Relaxed point defects in Zr5RuSb2 (Pbcn)

Each is one defect in a periodic cell, named by the atoms that it adds and removes. Nearby atoms may have rearranged, and its site needn't be the most stable one. Unless it was free, the lattice is the bulk crystal's, which may come from another functional.

One interstitial F atom (FRu8Sb16Zr40), relaxed in PBEsol with the lattice free:
65
Lattice="0.0335 -0.0375 11.061 11.0373 -0.0239 0.0336 -0.0407 11.056 -5.5679" pbc="T T T"
Ru 5.715 10.983 -4.176
Zr 8.758 6.323 -2.844
Sb 9.224 9.223 -2.776
Zr 3.168 10.196 -2.752
Sb 3.707 7.31 -2.744
Zr 0.82 7.848 -2.747
Zr 6.339 8.722 -2.711
Zr 5.487 5.523 -1.396
Ru 0.002 5.751 -1.429
Zr 0.048 10.973 -1.422
Ru 5.25 11.029 -1.442
Sb 9.254 1.763 -0.074
Zr 6.331 2.194 -0.091
Zr 8.83 4.684 -0.086
Zr 3.202 0.818 -0.008
Zr 0.839 3.184 -0.012
Sb 3.731 3.704 -0.015
Sb 7.315 7.273 -0.02
Zr 10.201 7.805 -0.014
Sb 1.797 9.212 0.044
Zr 7.844 10.147 -0.027
Zr 2.244 6.306 0.062
Zr 4.709 8.767 0.056
Zr 10.997 0.019 1.404
Ru 0.065 5.282 1.359
Zr 5.472 5.545 1.374
Ru 5.742 10.942 1.356
Sb 7.327 3.687 2.456
Zr 7.853 0.8 2.72
Zr 4.703 2.264 2.675
Zr 10.213 3.163 2.719
Zr 8.746 6.313 2.674
Sb 9.234 9.201 2.743
Sb 1.811 1.779 2.751
Zr 2.31 4.666 2.809
Sb 3.714 7.299 2.848
Zr 0.832 7.832 2.777
Zr 6.344 8.706 2.816
Zr 3.19 10.184 2.786
Zr 5.55 5.463 4.096
Ru 11.033 5.73 4.128
Zr 0.051 10.956 4.099
Ru 5.279 11.009 4.1
Zr 6.303 2.018 5.442
Zr 8.991 4.709 5.439
Zr 3.201 0.787 5.519
Sb 9.268 1.741 5.464
Zr 0.876 3.157 5.509
Sb 3.723 3.689 5.518
F 6.838 4.173 5.485
Sb 7.32 7.298 5.517
Zr 10.221 7.823 5.514
Zr 7.841 10.163 5.511
Zr 2.25 6.305 5.592
Zr 4.707 8.764 5.598
Sb 1.805 9.215 5.577
Zr 11.025 -0.014 6.928
Ru 0.072 5.256 6.891
Zr 5.545 5.47 6.921
Zr 7.875 0.78 8.244
Zr 4.727 2.228 8.218
Sb 1.83 1.754 8.285
Zr 10.237 3.133 8.251
Zr 2.321 4.643 8.36
Sb 7.349 3.667 8.454
